Relaxed crystal structures

NaAsTeO6 (P312), relaxed in r2SCAN:
{"group": "P312", "cell": {"a": 4.994, "c": 5.173}, "sites": [["Na", "1a", 0, 0, 0], ["As", "1d", "1/3", "2/3", 0.5], ["Te", "1f", "2/3", "1/3", 0.5], ["O", "6l", 0.3693, 0.9868, 0.2963]]}

CsAsTeO6 (P6322), relaxed in r2SCAN:
{"group": "P6_322", "cell": {"a": 5.029, "c": 13.756}, "sites": [["Cs", "2a", 0, 0, 0], ["As", "2c", "1/3", "2/3", 0.25], ["Te", "2d", "2/3", "1/3", 0.25], ["O", "12i", 0.377, 0.9869, 0.1724]]}

CsAsTeO6 (P4122), relaxed in r2SCAN:
{"group": "P4_122", "cell": {"a": 6.982, "c": 9.877}, "sites": [["Cs", "4c", 0.2462, 0.2462, 0.375], ["As", "4a", 0, 0.2387, 0], ["Te", "4b", 0.5, 0.2402, 0], ["O", "4c", 0.945, 0.945, 0.375], ["O", "4c", 0.5526, 0.5526, 0.375], ["O", "8d", 0.7559, 0.2444, 0.9293], ["O", "8d", 0.9513, 0.4396, 0.1197]]}
